Relaxed structures from a DFT study of these cases:
- an O vacancy near the interface of amorphous SiO2 on amorphous InGaZnO4
- an O vacancy with added S near the interface of amorphous SiO2 on amorphous InGaZnO4

They can include metastable forms and reference structures, such as a clean host or a free molecule. Learned potentials proposed many of the starting structures, and made any amorphous part.

A periodic cell (Ga20In20O149SSi35Zn20, charge +2), relaxed in r2SCAN:
245
Lattice="11 0 0 0 11 0 0 0 26.3236" pbc="T T T"
Si 9.28 10.11 0.114
O 7.584 9.992 0.195
O 4.609 10.3 0.343
O 6.69 1.92 0.448
O 9.725 0.568 0.51
O 4.601 3.779 0.62
Zn 0.455 5.793 0.606
O 1.53 7.484 0.56
Zn 8.802 2.168 0.704
Ga 6.259 0.185 0.757
O 2.055 2.564 0.766
O 1.91 10.437 0.828
In 5.415 5.816 0.944
O 9.562 5.997 1.098
O 6.738 7.429 1.194
O 9.977 9.05 1.166
Ga 0.837 8.84 1.878
Zn 2.981 3.958 1.952
In 8.711 7.573 2.042
In 1.773 1.078 2.198
O 9.108 3.191 2.302
O 1.058 4.827 2.292
Zn 4.485 9.55 2.463
O 6.071 10.924 2.539
O 4.31 5.505 2.702
O 2.498 8.558 2.853
Ga 10.682 3.735 3.001
O 3.419 0.031 3.247
O 6.055 3.002 3.2
O 10.799 7.606 3.184
O 0.631 10.421 3.177
O 3.208 2.643 3.384
O 0.594 2.226 3.618
Zn 7.88 2.598 3.632
Zn 3.552 7.106 3.621
Ga 5.56 4.641 3.816
O 8.132 8.616 3.807
In 4.978 1.34 3.88
Zn 0.722 6.058 3.937
O 7.047 5.761 4.023
O 5.002 8.389 3.991
Zn 7.332 10.383 3.954
Ga 2.181 9.956 4.164
O 8.553 0.872 4.328
O 10.248 4.708 4.595
In 10.637 0.67 4.738
Zn 6.626 7.556 4.65
O 2.384 6.266 4.934
Ga 2.434 2.336 5.027
In 9.919 8.314 4.966
O 5.987 0.037 5.282
O 1.837 0.631 5.419
O 4.801 4.778 5.492
O 7.312 3.228 5.641
In 8.275 5.162 5.625
O 2.715 9.087 5.692
O 4.25 2.124 5.821
Zn 4.889 9.405 5.787
O 10.861 9.882 5.868
O 1.846 3.655 6.222
Ga 3.116 5.037 6.202
O 0.221 7.075 6.213
Zn 10.835 3.757 6.308
O 8.606 7.215 6.27
In 7.922 1.285 6.419
O 10.124 1.941 6.363
Ga 1.954 7.607 6.502
O 6.081 7.97 6.614
Ga 5.615 3.544 6.703
O 8.278 10.285 6.965
Ga 4.511 1.002 7.308
In 1.98 10.549 7.259
O 9.464 4.865 7.401
O 3.154 6.45 7.412
Ga 7.587 8.651 7.535
O 4.261 10.209 7.518
O 6.627 4.981 7.581
O 6.105 1.827 7.657
Ga 10.103 6.72 7.67
Zn 10.058 9.941 7.685
Zn 5.306 6.603 7.797
O 4.032 3.988 7.922
O 2.878 1.302 8.2
O 1.677 8.639 8.214
Zn 10.393 1.745 8.357
O 0.358 0.079 8.51
O 8.47 2.213 8.465
Ga 2.469 3.055 8.463
O 9.301 8.227 8.537
Ga 7.983 4.079 8.589
O 0.638 3.272 8.729
O 0.458 6.156 8.89
O 6.896 9.205 9.216
O 4.471 7.645 9.321
In 2.387 6.976 9.433
Ga 6.773 1.468 9.483
In 4.84 9.682 9.56
Ga 10.888 4.624 9.738
Zn 4.868 4.124 9.844
O 5.13 0.698 9.934
O 6.643 3.369 9.894
O 9.04 4.724 10.027
Zn 1.042 9.619 9.976
O 3.166 3.095 10.285
O 6.675 6.329 10.427
In 8.552 9.069 10.496
O 2.904 10.09 10.674
O 3.787 5.637 10.769
O 10.345 10.133 10.765
O 7.863 0.775 10.86
In 3.244 1.115 10.909
Ga 5.109 6.969 10.989
O 1.525 7.942 11.152
Ga 8.133 5.785 11.314
O 10.023 2.481 11.374
O 0.72 4.931 11.361
Ga 10.615 0.745 11.639
In 7.982 2.792 11.57
O 9.24 7.208 11.638
Zn 2.595 4.319 11.655
O 1.349 1.341 11.921
O 4.804 8.541 11.94
O 6.017 2.482 12.432
In 0.286 6.817 12.42
O 7.544 9.27 12.357
Zn 10.933 3.688 12.671
O 7.895 4.58 12.673
In 2.772 8.924 12.687
Zn 7.936 0.179 12.83
O 3.757 1.153 13.002
O 9.947 10.971 13.272
S 5.058 5.692 13.419
Zn 8.61 8.057 13.418
Ga 5.821 9.228 13.38
O 6.084 0.057 13.517
Si 5.276 1.484 13.495
O 2.401 4.217 13.547
O 2.22 6.899 13.542
O 10.392 5.371 13.687
O 10.486 8.337 13.722
O 1.395 10.184 13.822
O 8.321 1.96 13.888
In 1.87 1.425 13.974
Si 10.821 9.868 14.126
O 10.977 2.522 14.204
Si 2.955 5.597 14.174
In 6.853 3.582 14.256
O 4.137 9.242 14.423
O 6.856 8.093 14.523
O 6.052 5.568 14.834
O 5.381 2.317 14.875
Si 9.543 2.339 14.908
Si 9.745 5.292 15.15
O 8.547 6.4 15.321
O 8.946 3.857 15.354
Si 6.988 6.825 15.494
O 3.213 5.656 15.745
O 10.305 10.005 15.657
O 2.283 1.858 15.865
Si 4.117 9.626 16.03
O 9.681 1.47 16.241
O 10.907 5.437 16.229
O 5.394 10.575 16.281
O 2.785 10.377 16.541
O 7.884 10.668 16.661
Si 9.474 10.922 16.7
O 4.333 8.302 16.923
O 6.555 6.937 17.017
Si 2.523 0.899 17.116
O 4.402 3.723 17.114
Si 3.455 5.016 17.222
Si 6.483 0.158 17.313
O 6.322 1.773 17.447
Si 0.452 5.341 17.744
O 1.965 4.744 17.799
Si 5.213 7.354 17.881
O 3.801 1.347 18.018
Si 4.952 2.477 17.994
O 1.266 0.939 18.121
O 4.29 6.06 18.145
O 10.021 10.638 18.18
O 0.444 6.861 18.302
O 10.452 4.404 18.586
O 6.331 10.552 18.807
Si 10.991 0.618 19.036
O 5.763 8.038 19.239
O 10.085 1.919 19.353
O 5.291 3.033 19.476
O 2.478 7.976 19.606
Si 1.013 7.292 19.746
Si 10.294 3.424 19.865
Si 5.763 9.54 19.918
O 4.209 9.814 20.287
O 0.462 10.943 20.41
O 3.096 4.082 20.481
O 0.045 8.345 20.497
O 1.163 5.955 20.629
Si 4.663 3.807 20.731
O 0.637 3.421 20.759
O 9.04 3.932 20.765
O 5.347 5.264 20.945
Si 3.238 8.668 20.87
Si 1.711 4.539 21.155
Si 0.573 9.64 21.338
O 6.558 9.68 21.311
O 4.024 7.519 21.704
O 2.108 9.363 21.79
O 4.853 2.939 22.078
Si 5.024 6.326 22.122
Si 8.744 3.879 22.351
O 6.446 6.957 22.514
O 7.44 2.983 22.639
O 1.883 4.704 22.747
O 10.729 9.863 22.674
Si 6.629 10.306 22.826
O 5.957 0.774 22.91
O 8.886 8.008 22.876
O 8.505 5.363 23.015
Si 6 2.369 23.056
O 10.083 3.353 23.084
O 8.215 10.552 23.099
Si 7.856 6.835 23.251
O 4.365 5.501 23.38
Si 9.368 9.476 23.407
Si 2.901 5.036 23.941
O 5.974 9.359 23.949
O 5.652 2.821 24.578
Si 10.526 3.409 24.642
O 2.929 3.678 24.84
O 2.383 6.332 24.784
O 0.695 2.313 24.855
O 7.62 6.892 24.87
O 9.656 9.48 24.994
O 2.816 9.086 25.146
O 2.964 0.92 25.235
O 10.887 4.907 25.218
O 9.107 3.167 25.431
Si 2.193 2.365 25.474
In 8.703 5.261 25.734
In 6.263 8.394 25.689
Si 2.747 7.569 25.766
Si 3.058 10.466 25.992
Si 5.888 3.213 26.122
O 6.83 4.55 26.303
O 4.309 7.313 26.269

A periodic cell (Ga20In20O149SSi35Zn20, charge +2), relaxed in r2SCAN:
245
Lattice="11 0 0 0 11 0 0 0 26.3236" pbc="T T T"
Si 9.313 10.114 0.116
O 7.618 10.003 0.185
O 4.698 10.292 0.166
O 9.768 0.572 0.506
O 6.72 1.927 0.454
O 1.546 7.494 0.523
O 4.629 3.78 0.611
Zn 0.461 5.806 0.565
Ga 6.27 0.187 0.718
Zn 8.829 2.164 0.65
O 2.124 2.534 0.734
O 2.022 10.43 0.808
In 5.413 5.828 0.923
O 9.56 6.023 1.028
O 6.674 7.481 1.173
O 10.002 9.053 1.166
Zn 3.005 3.925 1.941
In 8.664 7.585 1.932
Ga 0.897 8.79 1.863
In 1.841 1.044 2.173
O 9.08 3.257 2.217
O 1.083 4.792 2.211
O 6.038 10.871 2.488
Zn 4.556 9.472 2.571
O 4.301 5.487 2.68
O 2.647 8.523 2.819
Ga 10.704 3.69 2.891
O 10.931 7.549 3.104
O 0.687 10.327 3.146
O 6.02 2.952 3.175
O 3.467 10.998 3.287
O 0.531 2.138 3.44
O 3.178 2.606 3.4
Zn 7.863 2.571 3.5
Zn 3.646 7.077 3.695
O 8.176 8.618 3.692
Ga 5.557 4.613 3.778
Zn 7.384 10.358 3.822
In 4.997 1.303 3.931
O 7.024 5.736 3.92
Zn 0.818 5.993 3.861
O 5.099 8.34 4.148
Ga 2.222 9.902 4.132
O 8.56 0.879 4.222
O 10.347 4.641 4.512
In 10.635 0.658 4.647
Zn 6.803 7.524 4.778
In 9.977 8.251 4.823
O 2.41 6.239 4.948
Ga 2.478 2.285 5.078
O 6.141 0.014 5.234
O 1.752 0.613 5.391
In 8.394 5.067 5.39
O 4.774 4.707 5.453
O 7.316 3.246 5.575
O 2.636 9.082 5.699
Zn 4.995 9.451 5.833
O 10.595 9.91 5.816
O 4.205 2.014 5.86
O 8.608 7.077 5.938
O 1.831 3.63 6.217
Ga 3.118 5.003 6.228
O 0.221 7.093 6.179
In 7.91 1.278 6.301
O 10.11 1.917 6.299
Zn 10.84 3.721 6.287
Ga 1.949 7.58 6.507
Ga 5.635 3.561 6.676
O 6.15 8.02 6.758
In 1.925 10.547 7.229
O 9.441 4.863 7.316
O 3.155 6.44 7.422
O 8.082 10.517 7.444
Ga 4.439 1.062 7.524
O 6.099 1.867 7.518
Ga 10.016 6.712 7.545
O 4.227 10.235 7.485
O 6.541 4.984 7.618
Zn 9.957 9.921 7.65
Zn 5.293 6.602 7.828
Ga 7.469 8.787 7.791
O 3.986 3.966 7.911
O 2.725 1.313 8.226
O 1.672 8.654 8.224
Zn 10.36 1.727 8.307
O 8.471 2.289 8.382
O 9.184 8.192 8.368
O 0.281 0.029 8.489
Ga 2.413 3.089 8.49
Ga 7.963 4.115 8.522
O 0.58 3.287 8.746
O 0.401 6.201 8.83
Ga 6.792 1.47 9.243
O 4.417 7.663 9.335
In 2.325 6.983 9.434
O 6.768 9.052 9.503
O 5.021 0.786 9.648
In 4.722 9.707 9.561
Ga 10.825 4.691 9.681
O 6.612 3.306 9.84
Zn 4.883 4.209 9.862
O 8.986 4.778 9.961
Zn 0.984 9.643 9.963
O 3.15 3.144 10.297
O 6.446 6.015 10.521
O 7.721 0.669 10.621
In 8.384 9.633 10.649
O 2.877 10.144 10.701
O 3.648 5.696 10.795
In 3.206 1.169 10.925
O 10.361 10.211 10.893
Ga 5.029 6.995 10.995
O 1.467 7.982 11.154
Ga 8.061 5.754 11.292
O 9.877 2.395 11.443
O 0.558 4.946 11.374
In 7.848 2.63 11.473
Zn 2.424 4.362 11.613
O 9.094 7.194 11.712
Ga 10.674 0.781 11.825
O 1.356 1.489 11.991
O 4.796 8.571 11.967
In 0.19 6.877 12.403
O 6.032 2.456 12.459
Zn 10.477 3.822 12.636
O 8.033 4.435 12.622
O 7.578 9.468 12.579
In 2.737 8.914 12.712
O 3.74 1.241 13.015
O 9.991 0.02 13.444
S 5.055 5.689 13.437
Zn 8.571 8.034 13.428
Ga 5.78 9.263 13.431
Si 5.243 1.534 13.549
O 2.2 6.824 13.5
Zn 7.991 0.14 13.552
O 2.437 4.149 13.552
O 6.019 0.102 13.667
O 10.342 5.47 13.75
O 10.44 8.356 13.775
O 1.42 10.125 13.8
In 1.948 1.955 13.976
O 8.307 1.963 14.144
O 10.921 2.694 14.198
In 6.895 3.612 14.243
Si 2.955 5.563 14.174
Si 10.889 9.855 14.209
O 6.808 8.082 14.53
O 4.125 9.23 14.457
O 6.065 5.56 14.845
O 5.339 2.438 14.879
Si 9.589 2.432 15.05
Si 9.739 5.379 15.227
O 8.52 6.454 15.417
O 8.958 3.936 15.465
Si 6.951 6.841 15.528
O 3.194 5.626 15.748
O 10.402 10.007 15.758
O 2.226 1.977 15.939
Si 4.103 9.66 16.05
O 9.845 1.517 16.332
O 10.935 5.539 16.26
O 5.428 10.549 16.303
O 2.791 10.467 16.511
O 7.945 10.773 16.563
Si 9.55 10.963 16.745
O 6.479 6.968 17.032
O 4.257 8.351 16.977
Si 2.507 0.959 17.134
O 4.42 3.753 17.152
Si 3.442 5.022 17.242
Si 6.532 0.176 17.288
O 6.327 1.783 17.43
O 1.954 4.74 17.817
Si 0.474 5.411 17.773
Si 5.152 7.392 17.909
O 3.804 1.378 18.027
Si 4.97 2.492 18.008
O 1.266 0.932 18.162
O 4.236 6.094 18.165
O 0.534 6.933 18.318
O 9.984 10.684 18.261
O 10.429 4.506 18.598
O 6.452 10.54 18.772
Si 10.982 0.673 19.087
O 5.751 8.063 19.251
O 10.091 1.997 19.351
O 5.345 3.03 19.488
O 2.568 8.08 19.611
Si 1.119 7.362 19.755
Si 10.286 3.505 19.863
Si 5.843 9.572 19.906
O 4.309 9.905 20.311
O 3.115 4.024 20.448
O 0.434 0.021 20.477
O 0.141 8.398 20.515
O 1.302 6.014 20.613
O 0.635 3.501 20.736
Si 4.686 3.812 20.727
O 9.038 4.011 20.773
O 5.311 5.298 20.916
Si 3.319 8.765 20.885
Si 1.761 4.563 21.128
O 6.677 9.703 21.273
Si 0.632 9.7 21.367
O 4.075 7.596 21.721
O 2.186 9.48 21.784
O 4.887 2.968 22.085
Si 5.044 6.362 22.106
Si 8.769 3.917 22.362
O 6.497 6.944 22.459
O 7.469 3.018 22.641
O 1.931 4.701 22.719
O 10.804 9.849 22.719
Si 6.71 10.327 22.791
O 6.021 0.789 22.867
O 8.919 8.024 22.878
Si 6.038 2.381 23.051
O 10.12 3.369 23.052
O 8.538 5.383 23.081
O 8.29 10.581 23.092
Si 7.871 6.869 23.261
O 4.392 5.541 23.37
Si 9.42 9.483 23.418
Si 2.932 5.048 23.922
O 6.044 9.352 23.874
O 5.685 2.803 24.578
Si 10.56 3.414 24.614
O 2.374 6.337 24.747
O 0.731 2.325 24.831
O 2.967 3.688 24.817
O 7.601 6.934 24.87
O 9.693 9.477 25.003
O 2.827 9.086 25.087
O 2.989 0.919 25.164
O 10.908 4.912 25.188
Si 2.235 2.364 25.44
O 9.131 3.165 25.382
In 8.709 5.262 25.667
Si 2.754 7.576 25.72
In 6.212 8.448 25.663
Si 3.116 10.467 25.922
Si 5.918 3.218 26.119
O 4.309 7.304 26.213
O 6.848 4.563 26.283

A periodic cell (Ga20In20O149SSi35Zn20, charge +2), relaxed in r2SCAN:
245
Lattice="11 0 0 0 11 0 0 0 26.3236" pbc="T T T"
O 6.84 4.55 0.028
Si 9.285 10.109 0.114
O 7.589 9.987 0.193
O 4.668 10.292 0.192
O 6.676 1.907 0.444
O 9.729 0.57 0.497
Zn 0.442 5.805 0.541
O 1.524 7.493 0.543
Zn 8.797 2.162 0.626
O 4.596 3.777 0.606
O 2.106 2.524 0.746
Ga 6.242 0.169 0.75
In 5.377 5.819 0.932
O 2.001 10.419 0.853
O 9.545 6.041 1.015
O 6.617 7.489 1.181
O 9.975 9.059 1.179
In 8.613 7.585 1.905
Ga 0.883 8.792 1.871
Zn 3.001 3.894 1.966
In 1.863 1.046 2.209
O 9.045 3.294 2.168
O 1.076 4.784 2.182
O 6.037 10.832 2.529
Zn 4.582 9.434 2.641
O 4.298 5.455 2.704
Ga 10.68 3.688 2.846
O 2.682 8.502 2.837
O 10.941 7.57 3.121
O 5.979 2.902 3.182
O 0.681 10.287 3.207
O 3.485 10.975 3.346
O 0.462 2.107 3.364
O 3.152 2.559 3.436
Zn 7.843 2.599 3.459
Zn 3.666 7.04 3.711
O 8.119 8.571 3.675
Ga 5.565 4.573 3.799
Zn 0.823 5.989 3.802
Zn 7.425 10.346 3.84
O 7.021 5.708 3.936
In 5.029 1.25 4.023
Ga 2.237 9.87 4.141
O 8.52 0.924 4.189
O 5.1 8.296 4.261
O 10.339 4.672 4.455
In 10.598 0.675 4.628
Zn 6.803 7.476 4.843
In 9.915 8.28 4.797
O 2.392 6.232 4.949
Ga 2.51 2.232 5.137
O 6.218 10.938 5.323
O 1.669 0.598 5.439
In 8.393 5.032 5.414
O 4.784 4.649 5.461
O 7.313 3.234 5.558
O 2.616 9.099 5.737
O 10.034 10.037 5.814
O 4.178 1.835 5.939
Zn 5.025 9.386 5.933
O 8.578 7.05 5.955
O 10.098 1.991 6.241
O 1.835 3.619 6.166
Zn 10.884 3.776 6.189
O 0.144 7.246 6.188
In 7.931 1.289 6.295
Ga 3.143 4.991 6.277
Ga 1.909 7.548 6.397
Ga 5.665 3.6 6.767
O 6.176 8.007 6.967
O 9.521 4.858 7.308
In 2.049 10.611 7.277
O 2.869 6.401 7.463
Ga 9.925 6.771 7.521
O 6.187 1.938 7.576
O 6.713 4.948 7.63
O 4.26 10.19 7.579
Ga 4.601 1.02 7.677
Zn 9.951 10.031 7.737
O 3.994 4.015 7.8
Ga 7.42 8.952 7.915
O 7.915 10.768 7.874
Zn 10.514 1.848 8.21
O 1.625 8.783 8.246
Zn 5.793 6.537 8.312
O 0.342 0.137 8.429
O 2.868 1.324 8.428
O 8.626 2.251 8.43
O 9.139 8.312 8.383
Ga 2.562 3.143 8.526
Ga 8.057 4.03 8.566
O 0.739 3.357 8.775
O 0.245 6.347 8.878
Ga 7.109 1.228 9.263
In 2.183 7.094 9.324
O 4.311 7.436 9.516
Ga 10.874 4.734 9.642
O 5.227 0.679 9.657
O 6.743 8.966 9.653
In 4.732 9.596 9.663
O 6.816 3.191 9.88
O 9.055 4.813 9.958
Zn 1.038 9.683 9.953
O 6.581 6.2 10.338
O 3.297 3.182 10.351
Zn 5.186 3.662 10.713
O 2.925 10.101 10.724
In 3.2 1.132 10.827
In 8.497 9.314 10.755
O 10.392 10.175 10.777
O 7.926 0.602 10.895
Ga 5.152 6.975 11.127
Ga 8.123 5.795 11.245
O 1.539 7.97 11.158
O 0.709 5.011 11.296
O 9.981 2.527 11.357
Ga 10.605 0.813 11.62
In 7.952 2.679 11.599
O 4.233 5.343 11.612
Zn 2.447 4.229 11.695
O 9.13 7.267 11.671
O 1.335 1.44 11.851
O 4.827 8.545 12.031
O 5.858 2.493 12.246
In 0.229 6.891 12.377
Zn 10.802 3.788 12.624
O 7.834 4.556 12.572
O 7.598 9.319 12.649
In 2.764 8.913 12.764
O 3.687 1.212 12.937
Zn 7.938 0.206 13.103
O 9.958 0.058 13.269
S 4.918 5.548 13.26
Si 5.205 1.533 13.427
O 5.998 0.105 13.456
O 2.168 6.893 13.534
Ga 5.825 9.227 13.524
O 2.282 4.198 13.595
Zn 8.59 7.946 13.607
O 10.346 5.448 13.651
O 10.489 8.407 13.684
O 1.392 10.254 13.788
In 1.829 1.539 13.939
O 8.241 2.059 13.901
O 10.917 2.586 14.143
Si 10.822 9.929 14.107
Si 2.895 5.584 14.172
In 6.773 3.782 14.299
O 4.103 9.244 14.477
O 6.771 8.005 14.617
O 5.371 2.381 14.766
Si 9.504 2.435 14.898
Si 9.782 5.377 15.159
O 6.21 5.463 15.298
O 8.967 3.954 15.35
O 8.658 6.556 15.366
O 10.293 10.063 15.634
O 3.218 5.697 15.723
Si 7.024 6.788 15.663
O 2.245 1.852 15.851
Si 4.098 9.642 16.085
O 9.652 1.531 16.204
O 0.003 5.471 16.18
O 5.369 10.62 16.246
O 2.757 10.382 16.585
O 7.863 10.721 16.598
Si 9.451 10.982 16.67
O 4.366 8.351 17
Si 2.494 0.918 17.121
O 4.38 3.723 17.083
Si 3.509 5.064 17.197
O 6.715 7.177 17.186
Si 6.464 0.183 17.285
O 6.298 1.794 17.425
Si 0.506 5.397 17.718
O 2.021 4.819 17.806
Si 5.285 7.412 17.944
O 3.78 1.37 18.01
Si 4.932 2.501 17.982
O 1.237 0.982 18.127
O 4.398 6.072 18.103
O 9.978 10.707 18.156
O 0.48 6.919 18.272
O 10.477 4.465 18.537
O 6.318 10.544 18.763
Si 10.947 0.677 19.028
O 10.049 1.99 19.321
O 5.713 8.064 19.361
O 5.286 3.063 19.458
O 2.505 8.039 19.602
Si 1.043 7.341 19.723
Si 10.283 3.497 19.823
Si 5.764 9.596 19.942
O 4.221 9.899 20.34
O 0.388 10.993 20.406
O 3.085 4.073 20.462
O 0.057 8.382 20.469
O 1.197 5.997 20.597
O 0.622 3.467 20.717
Si 4.654 3.835 20.716
O 9.043 4.032 20.732
O 5.298 5.311 20.922
Si 3.24 8.736 20.88
Si 1.709 4.567 21.126
Si 0.55 9.683 21.321
O 6.61 9.778 21.295
O 3.995 7.577 21.733
O 2.09 9.439 21.768
O 4.865 2.978 22.067
Si 4.992 6.366 22.11
Si 8.749 3.93 22.319
O 6.43 6.971 22.487
O 7.452 3.019 22.585
O 1.868 4.715 22.72
O 10.712 9.87 22.664
Si 6.644 10.356 22.827
O 5.97 0.821 22.931
O 8.856 8.034 22.885
Si 6.019 2.417 23.043
O 10.094 3.386 23.03
O 8.491 5.391 23.041
O 8.223 10.59 23.147
Si 7.82 6.867 23.258
O 4.339 5.532 23.367
Si 9.363 9.491 23.42
Si 2.881 5.042 23.921
O 5.965 9.368 23.891
O 5.695 2.885 24.564
Si 10.52 3.413 24.595
O 0.687 2.325 24.843
O 2.922 3.677 24.81
O 2.329 6.327 24.764
O 7.559 6.913 24.873
O 9.678 9.471 25.001
O 2.792 9.085 25.113
O 2.942 0.906 25.186
O 10.864 4.908 25.181
O 9.084 3.161 25.351
Si 2.194 2.358 25.45
In 8.677 5.253 25.672
Si 2.723 7.569 25.73
In 6.166 8.442 25.661
Si 3.088 10.461 25.951
Si 5.897 3.22 26.127
O 4.278 7.288 26.21

A periodic cell (Ga20In20O149SSi35Zn20, charge +3, net moment 1 μB), relaxed in r2SCAN:
245
Lattice="11 0 0 0 11 0 0 0 26.3236" pbc="T T T"
O 6.873 4.541 0.028
Si 9.313 10.114 0.105
O 7.617 9.989 0.169
O 4.641 10.271 0.298
O 6.694 1.905 0.446
O 9.746 0.564 0.565
O 4.624 3.782 0.614
Zn 0.458 5.787 0.575
O 1.558 7.462 0.561
Ga 6.273 0.16 0.735
Zn 8.81 2.165 0.659
O 2.094 2.516 0.74
O 1.948 10.386 0.816
In 5.436 5.821 0.939
O 9.557 6 1.059
O 10.004 9.04 1.147
O 6.69 7.485 1.197
Zn 3.01 3.913 1.917
Ga 0.899 8.798 1.857
In 8.682 7.588 1.96
In 1.79 1.028 2.164
O 1.084 4.775 2.232
O 9.105 3.192 2.269
Zn 4.528 9.485 2.506
O 6.079 10.864 2.523
O 4.334 5.488 2.7
O 2.653 8.53 2.844
Ga 10.721 3.674 2.936
O 10.916 7.566 3.122
O 3.446 0.001 3.234
O 6.062 2.951 3.21
O 0.68 10.334 3.173
O 3.207 2.615 3.384
O 0.561 2.132 3.521
Zn 7.883 2.521 3.551
Zn 3.639 7.064 3.677
O 8.182 8.615 3.745
Ga 5.579 4.611 3.804
In 4.986 1.291 3.86
Zn 0.81 6.003 3.86
O 7.062 5.724 3.964
Zn 7.335 10.33 3.961
O 5.121 8.32 4.163
Ga 2.228 9.92 4.157
O 8.519 0.854 4.354
O 10.36 4.631 4.551
In 10.648 0.639 4.712
Zn 6.821 7.49 4.83
O 2.411 6.244 4.937
In 9.979 8.27 4.861
Ga 2.509 2.301 5.051
O 5.926 10.865 5.249
O 1.845 0.607 5.4
In 8.417 5.056 5.438
O 4.815 4.738 5.476
O 7.319 3.23 5.656
O 2.74 9.052 5.704
O 4.305 2.055 5.809
O 10.838 9.857 5.833
Zn 4.862 9.286 5.886
O 8.605 7.089 6.014
O 1.9 3.615 6.233
Ga 3.161 5.044 6.242
O 0.186 7.066 6.184
Zn 10.908 3.751 6.343
O 10.165 1.937 6.351
In 8.019 1.378 6.468
Ga 1.909 7.576 6.503
Ga 5.635 3.553 6.707
O 6.161 7.977 6.807
O 8.294 10.392 6.988
In 1.981 10.543 7.248
Ga 4.539 0.988 7.341
O 9.443 4.833 7.344
O 2.987 6.404 7.458
O 4.315 10.185 7.543
Ga 9.999 6.708 7.589
O 6.138 1.807 7.677
O 6.604 4.934 7.679
Ga 7.496 8.907 7.685
Zn 10.081 9.892 7.65
O 4.035 3.938 7.879
O 2.873 1.282 8.169
Zn 5.71 6.63 8.232
O 1.623 8.671 8.194
Zn 10.417 1.745 8.375
Ga 2.445 3.045 8.402
O 9.16 8.224 8.441
O 0.344 0.074 8.487
O 8.499 2.212 8.512
Ga 7.996 4.05 8.569
O 0.615 3.321 8.675
O 0.319 6.241 8.883
In 2.325 6.986 9.4
O 4.438 7.686 9.377
O 6.891 9.452 9.354
Ga 6.74 1.471 9.537
Ga 10.848 4.672 9.704
In 4.789 9.691 9.705
Zn 4.829 4.097 9.762
O 5.074 0.733 9.967
O 6.61 3.354 9.953
O 8.992 4.757 9.993
Zn 1.003 9.636 9.974
O 3.113 3.083 10.238
O 6.566 6.426 10.302
O 3.677 5.61 10.573
In 8.541 9.112 10.593
O 2.843 10.12 10.697
O 10.305 10.21 10.746
In 3.164 1.139 10.907
O 7.788 0.881 10.989
Ga 4.974 6.913 11.099
O 1.49 7.977 11.128
Ga 8.044 5.856 11.199
O 0.683 4.98 11.315
O 10.038 2.557 11.366
Ga 10.577 0.811 11.645
In 8.014 2.878 11.61
Zn 2.554 4.349 11.584
O 9.164 7.248 11.594
O 1.312 1.389 11.94
O 4.777 8.59 11.954
In 0.236 6.859 12.377
O 7.536 9.305 12.444
O 5.904 2.518 12.522
O 7.803 4.69 12.589
Zn 0 3.748 12.7
In 2.732 8.95 12.717
Zn 7.92 0.213 12.925
O 3.704 1.054 13.009
S 4.902 5.585 13.144
O 9.904 0.05 13.273
Ga 5.807 9.175 13.447
Si 5.2 1.395 13.492
O 2.288 4.249 13.482
O 2.15 6.946 13.528
Zn 8.556 7.99 13.489
O 6.067 0.043 13.594
O 10.434 8.398 13.643
O 10.366 5.429 13.662
O 1.339 10.221 13.819
O 8.248 2.118 13.889
In 1.802 1.419 13.993
Si 2.908 5.623 14.093
Si 10.76 9.907 14.108
O 10.94 2.546 14.207
In 6.846 3.815 14.292
O 6.806 7.952 14.493
O 4.102 9.232 14.452
O 5.324 2.437 14.742
Si 9.5 2.436 14.919
Si 9.807 5.389 15.171
O 6.262 5.442 15.331
O 8.988 3.965 15.375
O 8.691 6.567 15.387
O 3.246 5.66 15.649
Si 7.067 6.801 15.627
O 10.237 10.035 15.632
O 2.386 1.885 15.826
Si 4.073 9.639 16.059
O 9.595 1.507 16.213
O 0.031 5.468 16.186
O 5.333 10.629 16.256
O 2.738 10.402 16.552
O 7.83 10.68 16.643
Si 9.416 10.957 16.683
O 4.314 8.358 16.992
Si 2.514 0.936 17.112
O 4.397 3.706 17.053
Si 3.536 5.062 17.138
O 6.702 7.271 17.112
Si 6.435 0.171 17.303
O 6.272 1.792 17.384
Si 0.536 5.382 17.719
O 2.061 4.831 17.776
Si 5.279 7.436 17.904
O 1.203 1.032 18.037
O 3.771 1.374 18.048
Si 4.927 2.505 17.992
O 4.444 6.062 18.036
O 9.982 10.692 18.155
O 0.484 6.894 18.294
O 10.534 4.421 18.539
O 6.27 10.579 18.796
Si 10.969 0.669 18.999
O 5.705 8.074 19.329
O 10.065 1.962 19.352
O 5.301 3.082 19.453
O 2.505 7.99 19.639
Si 1.03 7.316 19.749
Si 10.322 3.472 19.836
Si 5.736 9.591 19.953
O 0.5 10.967 20.336
O 4.194 9.876 20.36
O 3.108 4.119 20.462
O 0.047 8.375 20.473
O 1.157 5.977 20.637
O 0.658 3.434 20.738
Si 4.674 3.857 20.714
O 9.082 4.023 20.739
O 5.343 5.319 20.933
Si 3.233 8.703 20.911
Si 1.722 4.56 21.142
Si 0.563 9.682 21.299
O 6.578 9.753 21.315
O 4.016 7.563 21.764
O 2.078 9.391 21.806
O 4.875 2.99 22.062
Si 5.026 6.362 22.129
Si 8.769 3.925 22.319
O 6.456 6.983 22.518
O 7.464 3.024 22.589
O 10.682 9.947 22.603
O 1.901 4.696 22.738
Si 6.617 10.353 22.838
O 5.958 0.826 22.921
O 8.893 8.046 22.897
Si 6.027 2.421 23.034
O 8.524 5.391 23.042
O 10.1 3.373 23.052
O 8.193 10.586 23.162
Si 7.864 6.869 23.256
O 4.381 5.512 23.383
Si 9.373 9.525 23.401
Si 2.924 5.013 23.929
O 5.931 9.397 23.935
O 5.71 2.882 24.564
Si 10.543 3.397 24.607
O 0.709 2.302 24.835
O 2.959 3.642 24.815
O 2.38 6.284 24.799
O 7.614 6.914 24.879
O 9.73 9.539 24.978
O 2.829 9.05 25.122
O 2.969 0.88 25.205
O 10.888 4.894 25.2
Si 2.213 2.333 25.442
O 9.12 3.148 25.394
In 8.712 5.256 25.677
Si 2.762 7.537 25.748
In 6.226 8.414 25.659
Si 3.085 10.429 25.96
Si 5.918 3.219 26.121
O 4.322 7.287 26.242
